Relaxed structures from a DFT study of a proton bound to O at the 180° domain wall on (100) in tetragonal BaTiO3

They can include metastable forms and reference structures, such as a clean host or a free molecule. Learned potentials proposed many of the starting structures, and made any amorphous part.

The defect with the wall at one place (Ba36HO108Ti36, charge +1), relaxed in r2SCAN+rVV10:
181
Lattice="8.3186 0 0 0 7.8106 0 -0.0004 0 35.1627" pbc="T T T"
Ba 4.145 0.02 0.008
Ba 8.304 0.021 0.008
O 2.063 1.972 -0.002
O 6.222 1.972 -0.001
Ba 4.145 3.926 0.008
Ba 8.304 3.925 0.008
O 2.063 5.877 -0.002
O 6.223 5.877 -0.002
O 2.116 0.019 1.952
O 6.276 0.019 1.952
O 0.105 1.973 1.962
Ti 1.934 1.973 1.965
O 4.264 1.972 1.962
Ti 6.093 1.974 1.966
O 2.116 3.925 1.952
O 6.276 3.925 1.952
O 0.105 5.878 1.961
Ti 1.934 5.879 1.965
O 4.264 5.878 1.961
Ti 6.093 5.879 1.964
Ba 4.09 0.02 3.912
Ba 8.249 0.02 3.912
O 2.115 1.972 3.91
O 6.274 1.972 3.91
Ba 4.09 3.925 3.912
Ba 8.249 3.925 3.912
O 2.115 5.878 3.91
O 6.274 5.878 3.91
O 2.115 0.02 5.865
O 6.274 0.02 5.865
O 0.11 1.973 5.864
Ti 1.933 1.972 5.861
O 4.269 1.973 5.864
Ti 6.092 1.972 5.862
O 2.115 3.926 5.865
O 6.274 3.925 5.865
O 0.11 5.878 5.864
Ti 1.933 5.877 5.86
O 4.269 5.878 5.864
Ti 6.092 5.877 5.86
Ba 4.096 0.02 7.813
Ba 8.255 0.02 7.813
O 2.121 1.973 7.819
O 6.28 1.972 7.819
Ba 4.096 3.925 7.813
Ba 8.255 3.925 7.813
O 2.121 5.878 7.819
O 6.28 5.878 7.819
O 2.128 0.019 9.778
O 6.287 0.019 9.777
O 0.116 1.972 9.767
Ti 1.945 1.973 9.758
O 4.276 1.972 9.766
Ti 6.105 1.973 9.758
O 2.128 3.925 9.778
O 6.287 3.925 9.777
O 0.117 5.878 9.767
Ti 1.945 5.878 9.754
O 4.276 5.878 9.767
Ti 6.104 5.879 9.756
Ba 0.002 0.021 11.717
Ba 4.162 0.022 11.717
O 2.079 1.973 11.731
O 6.237 1.971 11.731
Ba 0.002 3.925 11.717
Ba 4.162 3.924 11.717
O 2.08 5.878 11.732
O 6.239 5.876 11.733
O 2.031 0.019 13.685
O 6.19 0.017 13.686
Ti 2.21 1.972 13.664
O 4.04 1.972 13.684
Ti 6.371 1.975 13.663
O 8.2 1.972 13.681
O 2.031 3.927 13.685
O 6.19 3.924 13.686
Ti 2.213 5.877 13.654
O 4.042 5.877 13.683
Ti 6.372 5.88 13.659
O 8.201 5.877 13.683
Ba 0.054 0.02 15.62
Ba 4.217 0.021 15.621
O 2.023 1.974 15.641
O 6.194 1.971 15.644
Ba 0.054 3.925 15.62
Ba 4.217 3.922 15.621
O 2.034 5.879 15.646
O 6.197 5.877 15.65
Ti 2.213 5.875 17.547
O 2.027 0.018 17.598
O 6.197 0.018 17.599
Ti 2.195 1.97 17.565
O 4.027 1.972 17.579
Ti 6.379 1.971 17.567
O 8.204 1.972 17.592
O 2.027 3.93 17.599
O 6.197 3.926 17.599
O 4.041 5.878 17.591
Ti 6.381 5.877 17.562
O 8.204 5.878 17.598
Ba 0.042 0.026 19.541
Ba 4.204 0.047 19.494
O 2.02 1.974 19.547
O 6.178 1.972 19.544
Ba 0.042 3.918 19.541
Ba 4.204 3.895 19.494
O 2.058 5.88 19.563
O 6.217 5.877 19.579
Ti 2.275 5.873 21.438
O 2.064 0.008 21.486
O 6.173 0.011 21.5
Ti 2.213 1.967 21.484
O 4.039 1.972 21.488
Ti 6.336 1.972 21.486
O 8.173 1.972 21.496
O 2.064 3.942 21.486
O 6.173 3.933 21.5
O 4.136 5.877 21.504
Ti 6.136 5.877 21.498
O 8.242 5.877 21.484
H 0.327 5.879 22.365
O 2.013 1.975 23.441
O 6.156 1.972 23.448
O 1.891 5.88 23.381
O 6.203 5.877 23.423
Ba 4.17 0.044 23.476
Ba 8.313 0.124 23.504
Ba 8.313 3.821 23.503
Ba 4.17 3.898 23.475
O 1.993 0.028 25.382
O 6.156 0.016 25.393
Ti 2.188 1.97 25.432
O 4.021 1.972 25.413
Ti 6.306 1.973 25.444
O 8.151 1.973 25.423
O 1.993 3.921 25.382
O 6.156 3.928 25.393
Ti 2.147 5.875 25.403
O 3.973 5.878 25.35
Ti 6.355 5.878 25.414
O 8.174 5.878 25.391
O 2.002 1.973 27.342
O 6.143 1.971 27.349
O 1.997 5.878 27.324
O 6.156 5.877 27.335
Ba 0.022 0.022 27.372
Ba 4.177 0.006 27.365
Ba 0.022 3.924 27.372
Ba 4.177 3.939 27.365
O 2.005 0.019 29.292
O 6.163 0.017 29.296
Ti 2.19 1.974 29.327
O 4.012 1.972 29.304
Ti 6.34 1.976 29.331
O 8.166 1.972 29.304
O 2.005 3.925 29.293
O 6.163 3.925 29.296
Ti 2.182 5.879 29.326
O 4.007 5.877 29.302
Ti 6.346 5.881 29.324
O 8.171 5.878 29.302
O 2.008 1.972 31.249
O 2.007 5.877 31.245
O 6.167 5.877 31.249
Ba 0.031 0.022 31.267
Ba 4.191 0.019 31.267
O 6.164 1.971 31.251
Ba 0.031 3.925 31.267
Ba 4.191 3.928 31.267
O 2.009 0.019 33.207
O 6.169 0.019 33.208
Ti 2.191 1.974 33.225
O 4.02 1.973 33.208
Ti 6.35 1.973 33.227
O 8.18 1.973 33.207
O 2.009 3.925 33.207
O 6.169 3.925 33.208
Ti 2.19 5.88 33.226
O 4.019 5.878 33.207
Ti 6.352 5.879 33.224
O 8.181 5.878 33.207

The defect with the wall at one place (Ba36HO108Ti36, charge +1), relaxed in r2SCAN+rVV10:
181
Lattice="8.3186 0 0 0 7.8106 0 -0.0004 0 35.1627" pbc="T T T"
O 2.053 1.971 0.009
O 6.212 1.971 0.009
O 2.051 5.877 0.01
O 6.21 5.877 0.01
Ti 1.918 1.972 1.94
Ti 6.08 1.972 1.941
Ti 1.918 5.877 1.937
Ti 6.077 5.877 1.93
O 2.1 0.018 1.963
O 6.259 0.018 1.963
O 0.09 1.972 1.959
O 4.25 1.972 1.962
O 2.1 3.925 1.963
O 6.259 3.925 1.963
O 0.088 5.877 1.96
O 4.248 5.877 1.961
Ba 4.073 0.021 3.898
Ba 8.236 0.018 3.898
O 2.096 1.972 3.922
O 6.267 1.972 3.92
Ba 4.073 3.922 3.898
Ba 8.235 3.924 3.898
O 2.093 5.878 3.927
O 6.256 5.877 3.924
Ti 1.911 1.97 5.844
Ti 6.095 1.97 5.842
Ti 1.909 5.875 5.84
Ti 6.077 5.876 5.824
O 2.093 0.019 5.876
O 6.263 0.016 5.877
O 0.086 1.971 5.87
O 4.262 1.971 5.857
O 2.093 3.927 5.876
O 6.263 3.928 5.877
O 0.086 5.877 5.875
O 4.249 5.877 5.869
Ba 4.085 0.045 7.772
Ba 8.247 0.024 7.818
O 2.112 1.975 7.822
O 6.27 1.972 7.826
Ba 4.087 3.894 7.771
Ba 8.248 3.916 7.818
O 6.232 5.877 7.841
O 2.073 5.88 7.856
Ti 6.016 5.873 9.716
O 2.116 0.017 9.777
O 6.226 0.006 9.765
O 0.117 1.973 9.773
Ti 1.954 1.96 9.762
O 4.251 1.972 9.766
Ti 6.077 1.968 9.761
O 2.119 3.938 9.777
O 6.225 3.939 9.765
O 0.048 5.876 9.762
Ti 2.155 5.865 9.775
O 4.154 5.877 9.781
H 7.965 5.88 10.643
O 2.134 1.975 11.726
O 6.277 1.972 11.719
O 2.088 5.881 11.701
O 6.399 5.878 11.658
Ba 4.119 0.043 11.752
Ba 8.296 0.124 11.781
Ba 8.296 3.819 11.779
Ba 4.121 3.897 11.753
O 4.318 5.877 13.627
O 2.134 0.018 13.671
O 6.297 0.025 13.66
O 0.14 1.972 13.7
Ti 1.985 1.97 13.72
O 4.269 1.972 13.691
Ti 6.102 1.971 13.709
O 2.134 3.93 13.67
O 6.298 3.919 13.659
O 0.116 5.877 13.668
Ti 1.935 5.875 13.691
Ti 6.144 5.876 13.68
Ba 4.114 0.005 15.642
Ba 8.268 0.021 15.648
O 2.147 1.973 15.626
O 6.288 1.972 15.62
Ba 4.114 3.938 15.642
Ba 8.268 3.922 15.648
O 2.134 5.878 15.612
O 6.293 5.877 15.601
O 2.127 0.019 17.573
O 6.285 0.018 17.57
O 0.125 1.972 17.581
Ti 1.95 1.972 17.608
O 4.278 1.972 17.582
Ti 6.1 1.972 17.604
O 2.127 3.927 17.573
O 6.285 3.925 17.57
O 0.119 5.878 17.58
Ti 1.944 5.877 17.601
O 4.283 5.877 17.58
Ti 6.108 5.878 17.602
Ba 4.099 0.018 19.545
Ba 8.259 0.02 19.544
O 2.126 1.972 19.529
O 6.282 1.972 19.526
Ba 4.099 3.926 19.545
Ba 8.259 3.924 19.544
O 2.123 5.877 19.526
O 6.283 5.877 19.523
O 2.121 0.019 21.486
O 6.281 0.019 21.485
O 0.111 1.972 21.485
Ti 1.94 1.973 21.503
O 4.27 1.972 21.485
Ti 6.099 1.973 21.502
O 2.121 3.925 21.486
O 6.281 3.925 21.485
O 0.11 5.877 21.484
Ti 1.938 5.878 21.501
O 4.271 5.877 21.484
Ti 6.1 5.878 21.502
Ba 4.146 0.02 23.448
Ba 8.305 0.02 23.448
O 2.068 1.971 23.44
O 6.227 1.971 23.439
Ba 4.146 3.925 23.448
Ba 8.305 3.925 23.448
O 2.068 5.877 23.439
O 6.228 5.877 23.438
O 2.015 0.019 25.393
O 6.174 0.018 25.393
Ti 2.197 1.973 25.405
O 4.026 1.972 25.402
Ti 6.356 1.973 25.405
O 8.185 1.972 25.402
O 2.015 3.924 25.393
O 6.174 3.924 25.393
Ti 2.197 5.879 25.404
O 4.026 5.877 25.402
Ti 6.356 5.879 25.405
O 8.185 5.877 25.402
Ba 0.041 0.02 27.352
Ba 4.2 0.02 27.352
O 2.015 1.971 27.351
O 6.175 1.971 27.351
Ba 0.041 3.925 27.352
Ba 4.2 3.925 27.352
O 2.015 5.876 27.351
O 6.175 5.876 27.351
O 2.016 0.018 29.305
O 6.175 0.018 29.305
Ti 2.197 1.974 29.301
O 4.021 1.972 29.304
Ti 6.357 1.974 29.302
O 8.18 1.972 29.304
O 2.016 3.924 29.305
O 6.175 3.924 29.305
Ti 2.198 5.879 29.3
O 4.021 5.877 29.304
Ti 6.357 5.879 29.299
O 8.18 5.877 29.304
Ba 0.035 0.02 31.253
Ba 4.194 0.021 31.253
O 2.01 1.971 31.259
O 6.169 1.971 31.259
Ba 0.035 3.925 31.253
Ba 4.194 3.925 31.253
O 2.01 5.876 31.26
O 6.169 5.876 31.26
O 2.002 0.018 33.218
O 6.162 0.018 33.218
Ti 2.185 1.973 33.198
O 4.014 1.972 33.207
Ti 6.345 1.973 33.198
O 8.174 1.972 33.207
O 2.002 3.924 33.218
O 6.162 3.924 33.218
Ti 2.185 5.878 33.196
O 4.014 5.877 33.208
Ti 6.344 5.878 33.193
O 8.173 5.877 33.207
Ba 4.128 0.021 35.157
Ba 8.288 0.02 35.157
Ba 4.128 3.924 35.157
Ba 8.288 3.924 35.157

The defect with the wall at one place (Ba36HO108Ti36, charge +1), relaxed in r2SCAN+rVV10:
181
Lattice="8.3186 0 0 0 7.8106 0 -0.0004 0 35.1627" pbc="T T T"
Ba 4.146 0.021 0.002
Ba 8.305 0.021 0.002
O 2.066 1.972 0.002
O 6.225 1.972 0.002
Ba 4.146 3.925 0.002
Ba 8.305 3.925 0.003
O 2.066 5.877 0.002
O 6.225 5.877 0.002
O 2.118 0.019 1.955
O 6.277 0.02 1.955
O 0.107 1.972 1.96
Ti 1.936 1.973 1.955
O 4.267 1.972 1.96
Ti 6.095 1.973 1.955
O 2.118 3.925 1.955
O 6.277 3.925 1.955
O 0.108 5.878 1.96
Ti 1.936 5.878 1.953
O 4.266 5.878 1.96
Ti 6.095 5.879 1.953
Ba 4.093 0.021 3.906
Ba 8.252 0.021 3.906
O 2.118 1.972 3.913
O 6.277 1.973 3.913
Ba 4.093 3.925 3.906
Ba 8.252 3.925 3.906
O 2.118 5.878 3.914
O 6.277 5.878 3.914
Ti 1.937 5.878 5.847
Ti 6.096 5.878 5.849
O 2.119 0.019 5.868
O 6.277 0.02 5.868
O 0.114 1.973 5.863
Ti 1.937 1.972 5.852
O 4.273 1.973 5.863
Ti 6.096 1.972 5.851
O 2.119 3.926 5.868
O 6.278 3.926 5.868
O 0.114 5.878 5.863
O 4.273 5.878 5.863
Ba 4.101 0.021 7.809
Ba 8.259 0.021 7.808
O 2.125 1.973 7.822
O 6.284 1.972 7.822
Ba 4.101 3.924 7.809
Ba 8.259 3.925 7.808
O 2.126 5.878 7.824
O 6.284 5.878 7.824
Ti 1.951 5.878 9.741
Ti 6.11 5.878 9.747
O 2.134 0.019 9.781
O 6.293 0.019 9.782
O 0.119 1.972 9.765
Ti 1.948 1.973 9.751
O 4.281 1.973 9.768
Ti 6.111 1.973 9.751
O 2.133 3.926 9.781
O 6.293 3.925 9.782
O 0.122 5.878 9.767
O 4.281 5.878 9.769
Ba 0.006 0.02 11.712
Ba 4.168 0.023 11.712
O 2.075 1.973 11.734
O 6.245 1.972 11.736
Ba 0.006 3.925 11.712
Ba 4.168 3.922 11.712
O 2.086 5.878 11.738
O 6.248 5.878 11.741
Ti 2.214 5.877 13.641
O 2.029 0.017 13.69
O 6.198 0.018 13.69
Ti 2.196 1.972 13.659
O 4.035 1.972 13.676
Ti 6.38 1.973 13.66
O 8.211 1.972 13.689
O 2.029 3.929 13.69
O 6.198 3.927 13.69
O 4.048 5.878 13.689
Ti 6.382 5.878 13.656
O 8.211 5.878 13.694
Ba 0.046 0.026 15.634
Ba 4.209 0.048 15.588
O 2.025 1.973 15.643
O 6.184 1.973 15.639
Ba 0.046 3.918 15.635
Ba 4.208 3.896 15.588
O 2.064 5.878 15.658
O 6.222 5.878 15.674
Ti 2.28 5.877 17.532
O 2.069 0.006 17.581
O 6.176 0.014 17.595
Ti 2.217 1.972 17.578
O 4.043 1.973 17.583
Ti 6.34 1.969 17.58
O 8.177 1.973 17.591
O 2.068 3.939 17.581
O 6.176 3.935 17.595
O 4.14 5.878 17.599
Ti 6.14 5.874 17.593
O 8.246 5.878 17.58
H 0.333 5.877 18.46
O 2.016 1.973 19.536
O 6.159 1.973 19.544
O 1.893 5.878 19.475
O 6.205 5.879 19.518
Ba 4.173 0.045 19.57
Ba 8.315 0.124 19.597
Ba 8.315 3.82 19.597
Ba 4.173 3.899 19.57
O 3.974 5.878 21.444
O 1.994 0.026 21.477
O 6.158 0.017 21.488
Ti 2.19 1.972 21.526
O 4.023 1.972 21.508
Ti 6.307 1.971 21.538
O 8.152 1.972 21.518
O 1.994 3.92 21.477
O 6.158 3.929 21.488
Ti 2.148 5.877 21.496
Ti 6.357 5.877 21.509
O 8.176 5.878 21.486
O 2.003 1.972 23.437
O 6.144 1.972 23.444
O 1.997 5.878 23.419
O 6.157 5.878 23.43
Ba 0.023 0.022 23.466
Ba 4.177 0.006 23.459
Ba 0.023 3.923 23.466
Ba 4.177 3.939 23.459
O 2.005 0.019 25.387
O 6.163 0.018 25.391
Ti 2.189 1.973 25.422
O 4.012 1.972 25.399
Ti 6.34 1.974 25.425
O 8.165 1.972 25.399
O 2.005 3.925 25.387
O 6.163 3.926 25.391
Ti 2.182 5.878 25.419
O 4.007 5.878 25.397
Ti 6.345 5.879 25.418
O 8.171 5.878 25.397
O 2.006 1.972 27.343
O 6.162 1.972 27.346
O 2.005 5.877 27.34
O 6.165 5.877 27.344
Ba 0.031 0.021 27.36
Ba 4.19 0.019 27.361
Ba 0.031 3.925 27.36
Ba 4.19 3.928 27.361
O 2.012 0.019 29.297
O 6.172 0.018 29.299
Ti 2.194 1.974 29.319
O 4.017 1.972 29.304
Ti 6.353 1.975 29.319
O 8.176 1.972 29.304
O 2.013 3.925 29.297
O 6.172 3.924 29.299
Ti 2.193 5.879 29.319
O 4.016 5.878 29.303
Ti 6.354 5.88 29.317
O 8.177 5.878 29.303
Ba 0.038 0.021 31.262
Ba 4.197 0.02 31.262
O 2.013 1.972 31.252
O 6.172 1.972 31.253
Ba 0.038 3.926 31.262
Ba 4.197 3.926 31.262
O 2.013 5.877 31.252
O 6.173 5.877 31.253
O 2.013 0.019 33.211
O 6.172 0.019 33.211
Ti 2.195 1.974 33.215
O 4.024 1.973 33.207
Ti 6.355 1.973 33.215
O 8.183 1.973 33.207
O 2.013 3.925 33.211
O 6.172 3.925 33.211
Ti 2.195 5.879 33.215
O 4.024 5.878 33.207
Ti 6.355 5.879 33.214
O 8.184 5.878 33.207

The defect with the wall at one place (Ba36HO108Ti36, charge +1), relaxed in r2SCAN+rVV10:
181
Lattice="8.3186 0 0 0 7.8106 0 -0.0004 0 35.1627" pbc="T T T"
Ba 4.145 0.021 0.002
Ba 8.304 0.021 0.003
O 2.065 1.972 0.002
O 6.225 1.972 0.002
Ba 4.145 3.925 0.002
Ba 8.304 3.925 0.003
O 2.065 5.877 0.002
O 6.224 5.877 0.002
O 2.116 0.019 1.955
O 6.276 0.019 1.955
O 0.106 1.972 1.96
Ti 1.934 1.973 1.955
O 4.265 1.972 1.96
Ti 6.094 1.973 1.955
O 2.116 3.925 1.955
O 6.276 3.925 1.955
O 0.106 5.878 1.96
Ti 1.934 5.879 1.953
O 4.265 5.878 1.96
Ti 6.093 5.878 1.954
Ba 4.09 0.02 3.906
Ba 8.25 0.02 3.906
O 2.115 1.972 3.914
O 6.275 1.972 3.914
Ba 4.09 3.925 3.906
Ba 8.25 3.925 3.906
O 2.115 5.878 3.914
O 6.274 5.878 3.914
Ti 1.933 5.877 5.848
Ti 6.092 5.877 5.849
O 2.114 0.019 5.868
O 6.273 0.02 5.868
O 0.11 1.973 5.864
Ti 1.933 1.972 5.853
O 4.269 1.973 5.863
Ti 6.092 1.972 5.852
O 2.114 3.926 5.868
O 6.273 3.926 5.868
O 0.11 5.878 5.863
O 4.269 5.878 5.864
Ba 4.095 0.021 7.808
Ba 8.254 0.021 7.808
O 2.121 1.973 7.823
O 6.28 1.972 7.822
Ba 4.095 3.924 7.808
Ba 8.254 3.924 7.808
O 2.121 5.878 7.824
O 6.28 5.877 7.824
Ti 6.099 1.973 9.75
Ti 1.94 5.878 9.742
Ti 6.098 5.879 9.746
O 2.121 0.019 9.779
O 6.279 0.018 9.778
O 0.115 1.972 9.767
Ti 1.939 1.973 9.752
O 4.275 1.972 9.771
O 2.121 3.926 9.779
O 6.279 3.925 9.778
O 0.116 5.878 9.769
O 4.275 5.878 9.771
Ba 4.103 0.022 11.711
Ba 8.262 0.02 11.708
O 2.12 1.973 11.732
O 6.291 1.972 11.729
Ba 4.103 3.924 11.711
Ba 8.262 3.924 11.708
O 2.127 5.878 11.737
O 6.289 5.877 11.739
Ti 6.124 1.973 13.649
Ti 1.947 5.877 13.639
Ti 6.122 5.879 13.648
O 2.128 0.019 13.688
O 6.299 0.018 13.693
O 0.108 1.972 13.676
Ti 1.938 1.971 13.656
O 4.286 1.972 13.662
O 2.128 3.927 13.688
O 6.299 3.926 13.692
O 0.122 5.878 13.687
O 4.294 5.878 13.687
Ba 8.313 0.029 15.632
Ba 4.161 0.052 15.585
O 2.076 1.973 15.636
O 6.233 1.973 15.639
Ba 4.161 3.892 15.584
Ba 8.312 3.915 15.632
O 2.121 5.878 15.649
O 6.277 5.878 15.674
Ti 2.279 5.878 17.53
O 2.07 0.006 17.576
O 6.178 0.014 17.592
Ti 2.218 1.972 17.581
O 4.048 1.972 17.586
Ti 6.342 1.969 17.579
O 8.186 1.972 17.593
O 2.07 3.939 17.575
O 6.178 3.934 17.592
O 4.147 5.878 17.596
Ti 6.137 5.874 17.585
O 8.259 5.878 17.574
H 0.333 5.877 18.459
O 2.023 1.973 19.534
O 6.166 1.973 19.544
O 1.906 5.878 19.474
O 6.217 5.879 19.516
Ba 4.179 0.044 19.569
Ba 0.002 0.123 19.596
Ba 0.002 3.821 19.596
Ba 4.178 3.9 19.569
O 3.981 5.878 21.445
O 2 0.026 21.475
O 6.164 0.017 21.487
Ti 2.195 1.971 21.527
O 4.028 1.972 21.507
Ti 6.314 1.971 21.536
O 8.159 1.972 21.517
O 2 3.92 21.475
O 6.164 3.929 21.487
Ti 2.155 5.876 21.496
Ti 6.364 5.877 21.505
O 8.183 5.878 21.485
O 2.008 1.972 23.436
O 6.149 1.972 23.443
O 2.003 5.878 23.418
O 6.163 5.878 23.429
Ba 0.028 0.021 23.465
Ba 4.183 0.006 23.458
Ba 0.028 3.924 23.465
Ba 4.183 3.939 23.458
O 2.01 0.019 25.386
O 6.168 0.018 25.39
Ti 2.194 1.974 25.422
O 4.016 1.972 25.398
Ti 6.345 1.974 25.424
O 8.17 1.972 25.398
O 2.01 3.925 25.386
O 6.168 3.926 25.39
Ti 2.186 5.879 25.419
O 4.012 5.878 25.396
Ti 6.35 5.879 25.416
O 8.175 5.878 25.396
O 2.009 1.972 27.343
O 6.165 1.971 27.346
O 2.008 5.877 27.339
O 6.169 5.877 27.343
Ba 0.034 0.021 27.36
Ba 4.194 0.019 27.361
Ba 0.034 3.926 27.36
Ba 4.194 3.928 27.361
O 2.015 0.019 29.297
O 6.175 0.018 29.299
Ti 2.196 1.974 29.318
O 4.02 1.972 29.304
Ti 6.355 1.976 29.319
O 8.179 1.972 29.304
O 2.015 3.924 29.297
O 6.175 3.924 29.299
Ti 2.196 5.88 29.319
O 4.019 5.878 29.303
Ti 6.357 5.881 29.316
O 8.18 5.878 29.303
Ba 0.039 0.021 31.262
Ba 4.199 0.021 31.262
O 2.014 1.972 31.252
O 6.173 1.971 31.253
Ba 0.039 3.926 31.262
Ba 4.199 3.926 31.262
O 2.014 5.877 31.251
O 6.174 5.877 31.253
O 2.014 0.019 33.211
O 6.173 0.019 33.211
Ti 2.196 1.974 33.215
O 4.024 1.972 33.207
Ti 6.355 1.974 33.215
O 8.184 1.972 33.207
O 2.014 3.924 33.211
O 6.173 3.925 33.211
Ti 2.196 5.88 33.215
O 4.024 5.878 33.207
Ti 6.355 5.879 33.214
O 8.184 5.878 33.207

The defect with the wall at one place (Ba36HO108Ti36, charge +1), relaxed in r2SCAN+rVV10:
181
Lattice="8.3186 0 0 0 7.8106 0 -0.0004 0 35.1627" pbc="T T T"
Ba 4.144 0.02 0.004
Ba 8.303 0.02 0.004
O 2.064 1.972 0.004
O 6.224 1.972 0.004
Ba 4.144 3.925 0.004
Ba 8.303 3.925 0.004
O 2.064 5.877 0.004
O 6.224 5.878 0.004
O 2.113 0.02 1.957
O 6.272 0.02 1.957
O 0.102 1.972 1.961
Ti 1.931 1.973 1.954
O 4.261 1.972 1.961
Ti 6.09 1.973 1.955
O 2.113 3.925 1.957
O 6.272 3.925 1.957
O 0.102 5.878 1.961
Ti 1.931 5.878 1.955
O 4.261 5.878 1.961
Ti 6.09 5.878 1.955
Ba 4.084 0.02 3.906
Ba 8.243 0.02 3.906
O 2.11 1.972 3.915
O 6.269 1.972 3.914
Ba 4.084 3.925 3.906
Ba 8.243 3.925 3.905
O 2.109 5.878 3.914
O 6.269 5.878 3.914
Ti 1.924 1.973 5.848
Ti 6.084 1.973 5.849
Ti 1.924 5.878 5.849
Ti 6.083 5.878 5.85
O 2.105 0.02 5.867
O 6.264 0.02 5.867
O 0.101 1.972 5.862
O 4.26 1.972 5.862
O 2.105 3.925 5.867
O 6.264 3.925 5.867
O 0.101 5.878 5.862
O 4.26 5.878 5.862
Ba 4.083 0.02 7.804
Ba 8.242 0.019 7.805
O 2.11 1.973 7.822
O 6.27 1.973 7.821
Ba 4.083 3.925 7.805
Ba 8.242 3.925 7.804
O 2.109 5.877 7.822
O 6.269 5.877 7.822
Ti 1.926 1.972 9.742
Ti 6.085 1.972 9.745
Ti 1.926 5.878 9.745
Ti 6.084 5.877 9.747
O 2.105 0.019 9.774
O 6.265 0.02 9.774
O 0.101 1.972 9.767
O 4.261 1.973 9.764
O 2.105 3.925 9.776
O 6.265 3.926 9.776
O 0.1 5.877 9.766
O 4.259 5.877 9.765
Ba 4.088 0.018 11.699
Ba 8.243 0.015 11.705
O 2.116 1.971 11.727
O 6.271 1.971 11.728
Ba 4.087 3.926 11.702
Ba 8.244 3.927 11.697
O 2.11 5.88 11.732
O 6.264 5.881 11.734
Ti 1.941 1.959 13.637
Ti 6.089 1.966 13.646
Ti 1.938 5.878 13.65
O 2.114 0.022 13.683
O 6.263 0.022 13.686
O 0.106 1.962 13.659
O 4.257 1.973 13.667
O 2.109 3.925 13.681
O 6.263 3.928 13.676
O 0.106 5.882 13.68
O 4.25 5.883 13.675
Ti 6.075 5.88 13.655
Ba 8.276 3.88 15.505
Ba 8.253 0.015 15.612
Ba 4.09 0.067 15.6
O 2.104 1.975 15.64
O 6.28 1.982 15.63
Ba 4.098 3.911 15.591
O 2.107 5.878 15.649
O 6.222 5.883 15.653
O 2.074 0.001 17.587
O 6.23 0.017 17.582
O 0.082 1.977 17.58
Ti 1.903 1.996 17.581
O 4.288 2.026 17.579
Ti 6.12 2.039 17.583
O 2.057 3.946 17.585
O 6.365 3.974 17.588
H 7.988 4.993 17.592
O 0.014 5.894 17.584
Ti 2.162 5.888 17.587
O 4.142 5.877 17.584
Ti 6.023 5.96 17.584
O 2.063 1.975 19.531
O 6.238 1.98 19.533
O 2.059 5.872 19.522
O 6.173 5.89 19.515
Ba 8.308 0.016 19.558
Ba 4.144 0.072 19.571
Ba 4.156 3.909 19.579
Ba 0.019 3.876 19.666
O 2.017 0.02 21.482
O 6.169 0.026 21.484
Ti 2.197 1.967 21.533
O 4.033 1.972 21.508
Ti 6.349 1.959 21.528
O 8.191 1.963 21.514
O 2.023 3.924 21.495
O 6.175 3.927 21.484
Ti 2.204 5.884 21.522
O 4.03 5.884 21.495
Ti 6.341 5.874 21.515
O 8.175 5.881 21.487
O 2.02 1.968 23.443
O 6.176 1.974 23.443
O 2.018 5.881 23.437
O 6.175 5.881 23.436
Ba 0.04 0.015 23.465
Ba 4.202 0.018 23.472
Ba 0.04 3.927 23.474
Ba 4.201 3.926 23.469
O 2.022 0.019 25.397
O 6.181 0.02 25.396
Ti 2.202 1.972 25.428
O 4.027 1.973 25.407
Ti 6.362 1.972 25.427
O 8.187 1.972 25.404
O 2.021 3.925 25.394
O 6.182 3.926 25.395
Ti 2.202 5.878 25.427
O 4.027 5.877 25.405
Ti 6.36 5.877 25.425
O 8.185 5.877 25.404
O 2.018 1.973 27.35
O 6.178 1.973 27.349
O 2.018 5.877 27.348
O 6.177 5.878 27.348
Ba 0.044 0.019 27.366
Ba 4.204 0.02 27.367
Ba 0.044 3.925 27.367
Ba 4.204 3.925 27.366
O 2.023 0.019 29.303
O 6.182 0.02 29.304
Ti 2.203 1.973 29.323
O 4.027 1.972 29.309
Ti 6.363 1.973 29.322
O 8.187 1.972 29.309
O 2.023 3.925 29.304
O 6.182 3.925 29.304
Ti 2.204 5.878 29.323
O 4.027 5.878 29.309
Ti 6.363 5.878 29.322
O 8.187 5.878 29.309
Ba 0.044 0.02 31.265
Ba 4.203 0.02 31.265
O 2.019 1.972 31.257
O 6.178 1.972 31.256
Ba 0.044 3.925 31.265
Ba 4.203 3.925 31.265
O 2.019 5.878 31.256
O 6.178 5.878 31.256
O 2.016 0.019 33.215
O 6.175 0.019 33.214
Ti 2.197 1.973 33.217
O 4.026 1.972 33.21
Ti 6.357 1.973 33.217
O 8.186 1.972 33.21
O 2.016 3.925 33.214
O 6.175 3.925 33.214
Ti 2.197 5.878 33.217
O 4.026 5.878 33.21
Ti 6.357 5.878 33.217
O 8.186 5.878 33.21
